Relaxed structures: P213 CoSi(110) on Fd-3m La2Zr2O7(110)

3 cells of CoSi(110) on 1 of La2Zr2O7(110), with [1-11] along [1-10]; the film is strained by +0.6% and +0.6% in the plane and −0.3% along its normal. The learned potential PET-MAD placed the film on the substrate, for up to three pairs of terminations. DFT then relaxed up to 6 Å on each side of the interface, with the rest of the substrate held and the rest of the film rigid, and the same atoms of each slab alone.

The interface (48 Co, 20 La, 70 O, 48 Si and 20 Zr atoms), relaxed in r2SCAN+rVV10:
206
Lattice="7.6252 0 0 0 10.7837 0 0 0 46.08" pbc="T T F"
O 1.7 8.136 6.617
O 5.925 8.134 6.623
La 3.809 9.623 6.846
Zr 0 9.255 6.943
O 1.493 0.008 7.17
O 6.132 0.007 7.169
O 3.814 0.68 8.491
La 1.927 6.744 8.623
La 5.697 6.744 8.617
O 0 2.134 8.711
O 3.813 5.228 8.701
O 3.81 8.34 8.656
Zr 1.81 1.202 8.786
Zr 5.815 1.199 8.785
O 0 5.549 8.769
O 0.003 8.571 8.776
O 2.254 2.711 10.162
O 5.368 2.712 10.158
O 1.597 10.747 10.309
O 6.027 10.748 10.31
Zr 3.811 4.118 10.469
La 7.624 4.053 10.463
La 3.812 9.314 10.698
Zr 0 9.361 10.689
O 6.028 8.105 10.946
O 2.242 5.39 10.973
O 5.381 5.387 10.978
O 1.597 8.108 10.951
O 3.813 0 12.508
La 1.906 1.348 12.508
La 5.719 1.348 12.508
O 0 2.696 12.508
O 3.813 3.158 12.508
O 0 5.854 12.508
Zr 1.906 6.74 12.508
Zr 5.719 6.74 12.508
O 3.813 7.626 12.508
O 0 10.322 12.508
O 2.233 5.392 14.088
O 5.392 5.392 14.088
O 1.579 8.088 14.088
O 6.046 8.088 14.088
La 0 4.044 14.414
Zr 3.813 4.044 14.414
Zr 0 9.436 14.414
La 3.813 9.436 14.414
O 1.579 0 14.741
O 6.046 0 14.741
O 2.233 2.696 14.741
O 5.392 2.696 14.741
O 3.813 0.462 16.321
Zr 1.906 1.348 16.321
Zr 5.719 1.348 16.321
O 0 2.234 16.321
O 3.813 4.93 16.321
O 0 5.392 16.321
La 1.906 6.74 16.321
La 5.719 6.74 16.321
O 3.813 8.088 16.321
O 0 8.55 16.321
O 1.579 0 17.9
O 6.046 0 17.9
O 2.233 2.696 17.9
O 5.392 2.696 17.9
La 0 4.044 18.227
Zr 3.813 4.044 18.227
Zr 0 9.436 18.227
La 3.813 9.436 18.227
O 2.233 5.392 18.554
O 5.392 5.392 18.554
O 1.579 8.088 18.554
O 6.046 8.088 18.554
O 3.813 0 20.133
La 1.906 1.348 20.133
La 5.719 1.348 20.133
O 0 2.696 20.133
O 3.813 3.158 20.133
O 0 5.854 20.133
Zr 1.906 6.74 20.133
Zr 5.719 6.74 20.133
O 3.813 7.626 20.133
O 0 10.322 20.133
O 2.252 5.418 21.689
O 5.39 5.423 21.715
O 1.587 8.125 21.7
O 6.049 8.131 21.662
La 3.816 9.283 21.969
Zr 0.006 9.39 22.008
La 0.015 4.083 22.12
Zr 3.809 4.1 22.124
O 1.635 0.024 22.313
O 5.991 0.004 22.335
O 2.197 2.745 22.365
O 5.415 2.731 22.377
Zr 1.827 1.331 23.825
Zr 5.791 1.309 23.831
O 3.807 5.144 23.905
O 0.025 5.498 23.888
O 7.568 8.385 23.902
O 7.615 2.181 23.988
La 5.678 6.62 23.97
O 3.867 8.261 24.026
La 1.97 6.664 24.062
O 3.805 1.078 24.332
O 1.516 10.556 25.088
O 6.047 10.555 25.172
Zr 7.62 9.367 25.649
La 3.781 9.85 25.885
O 1.811 8.158 26.157
O 5.921 8.014 26.486
Si 2.668 3.624 27.636
Si 5.143 7.07 27.644
Si 0.085 0.242 27.846
Si 1.722 8.381 27.858
Si 6.732 5.038 28.188
Co 4.435 5.053 28.217
Co 7.106 8.794 28.243
Co 1.896 1.542 28.3
Si 4.153 1.486 28.267
Co 3.216 10.073 28.841
Co 5.823 2.937 28.902
Co 0.7 6.525 28.895
Co 3.391 7.412 29.011
Co 5.866 0.254 29.128
Co 0.842 3.833 29.068
Si 2.55 5.38 29.596
Si 5.075 8.977 29.617
Si 0.021 1.812 29.712
Co 5.887 6.822 29.733
Co 3.353 3.208 29.794
Co 0.773 10.385 29.845
Si 2.581 0.936 30.342
Si 5.134 4.563 30.319
Si 0.061 8.153 30.329
Si 5.127 1.856 30.723
Si 0.054 5.437 30.703
Si 2.579 9.019 30.683
Si 1.623 3.335 31.277
Co 6.96 3.339 31.302
Co 1.897 6.914 31.27
Si 4.168 6.917 31.263
Co 4.393 10.505 31.279
Si 6.682 10.504 31.308
Co 0.795 1.15 31.938
Co 3.344 4.741 31.926
Co 5.875 8.329 31.925
Co 3.336 2.061 32.185
Co 5.889 5.654 32.172
Co 0.793 9.237 32.2
Co 5.881 1.387 32.828
Si 5.112 3.555 32.813
Co 0.804 4.989 32.823
Si 0.03 7.145 32.807
Co 3.344 8.58 32.818
Si 2.566 10.736 32.81
Si 0.038 2.762 33.408
Si 2.58 6.356 33.408
Si 5.122 9.951 33.408
Si 0.031 0.067 33.796
Si 2.573 3.662 33.796
Si 5.115 7.256 33.796
Co 1.88 1.529 34.353
Si 4.167 1.527 34.372
Co 4.421 5.123 34.353
Si 6.709 5.122 34.372
Si 1.626 8.716 34.372
Co 6.963 8.718 34.353
Co 5.883 2.947 34.994
Co 0.799 6.542 34.994
Co 3.341 10.136 34.994
Co 5.881 0.246 35.239
Co 0.797 3.84 35.239
Co 3.339 7.435 35.239
Si 0.045 1.745 35.908
Co 3.333 3.199 35.888
Si 2.586 5.34 35.908
Co 5.875 6.793 35.888
Si 5.128 8.934 35.908
Co 0.791 10.388 35.888
Si 2.551 0.98 36.479
Si 5.093 4.575 36.479
Si 0.01 8.17 36.479
Si 5.12 1.86 36.841
Si 0.037 5.454 36.841
Si 2.579 9.049 36.841
Co 6.968 3.323 37.345
Co 1.884 6.918 37.345
Co 4.426 10.512 37.345
Si 1.665 3.309 37.6
Si 4.206 6.904 37.6
Si 6.748 10.498 37.6
Co 0.792 1.181 38.098
Co 3.334 4.775 38.098
Co 5.875 8.37 38.098
Co 3.382 1.988 38.268
Co 5.924 5.583 38.268
Co 0.84 9.177 38.268
Co 5.886 1.416 38.904
Si 5.073 3.531 38.911
Co 0.802 5.01 38.904
Si 7.615 7.126 38.911
Co 3.344 8.605 38.904
Si 2.532 10.721 38.911
Si 7.581 2.883 39.474
Si 2.498 6.478 39.474
Si 5.04 10.072 39.474

The strained slab of P213 CoSi(110) alone (48 Co and 48 Si atoms), relaxed in r2SCAN+rVV10:
96
Lattice="7.6252 0 0 0 10.7837 0 0 0 25.6" pbc="T T F"
Si 2.715 3.553 6.874
Si 5.256 7.147 6.874
Si 0.173 10.742 6.874
Si 4.169 1.39 7.435
Si 6.71 4.984 7.435
Si 1.627 8.579 7.435
Co 1.898 1.458 7.467
Co 4.44 5.053 7.467
Co 6.982 8.648 7.467
Co 5.802 2.881 8.102
Co 0.718 6.476 8.102
Co 3.26 10.07 8.102
Co 5.921 0.163 8.262
Co 0.837 3.757 8.262
Co 3.379 7.352 8.262
Si 0.006 1.717 8.807
Si 2.547 5.311 8.807
Si 5.089 8.906 8.807
Co 3.339 3.125 9.014
Co 5.88 6.72 9.014
Co 0.797 10.315 9.014
Si 2.58 0.894 9.537
Si 5.121 4.488 9.537
Si 0.038 8.083 9.537
Si 5.141 1.767 9.905
Si 0.057 5.361 9.905
Si 2.599 8.956 9.905
Si 1.613 3.25 10.479
Co 6.964 3.25 10.492
Co 1.88 6.845 10.492
Si 4.154 6.844 10.479
Co 4.422 10.439 10.492
Si 6.696 10.439 10.479
Co 0.796 1.067 11.133
Co 3.338 4.662 11.133
Co 5.88 8.256 11.133
Co 3.346 1.981 11.39
Co 5.888 5.576 11.39
Co 0.804 9.171 11.39
Co 5.887 1.315 12.025
Si 5.117 3.477 12.013
Co 0.804 4.91 12.025
Si 0.033 7.072 12.013
Co 3.346 8.505 12.025
Si 2.575 10.666 12.013
Si 0.038 2.687 12.61
Si 2.58 6.282 12.61
Si 5.122 9.876 12.61
Si 2.574 3.587 12.998
Si 5.115 7.182 12.998
Si 0.032 10.776 12.998
Co 1.88 1.454 13.555
Si 4.168 1.453 13.574
Co 4.422 5.049 13.555
Si 6.71 5.047 13.574
Si 1.626 8.642 13.574
Co 6.963 8.643 13.555
Co 5.883 2.873 14.196
Co 0.799 6.467 14.196
Co 3.341 10.062 14.196
Co 5.881 0.171 14.441
Co 0.798 3.766 14.441
Co 3.339 7.36 14.441
Si 0.045 1.671 15.11
Co 3.333 3.124 15.089
Si 2.587 5.265 15.11
Co 5.875 6.719 15.089
Si 5.129 8.86 15.11
Co 0.792 10.313 15.089
Si 2.552 0.906 15.681
Si 5.094 4.5 15.681
Si 0.01 8.095 15.681
Si 5.121 1.785 16.043
Si 0.037 5.38 16.043
Si 2.579 8.974 16.043
Co 6.968 3.248 16.547
Co 1.885 6.843 16.547
Co 4.427 10.438 16.547
Si 1.665 3.235 16.802
Si 4.207 6.829 16.802
Si 6.749 10.424 16.802
Co 0.792 1.106 17.3
Co 3.334 4.701 17.3
Co 5.876 8.295 17.3
Co 3.382 1.914 17.47
Co 5.924 5.508 17.47
Co 0.841 9.103 17.47
Co 5.886 1.341 18.106
Si 5.074 3.457 18.112
Co 0.802 4.936 18.106
Si 7.615 7.051 18.112
Co 3.344 8.53 18.106
Si 2.532 10.646 18.112
Si 7.582 2.809 18.676
Si 2.498 6.403 18.676
Si 5.04 9.998 18.676
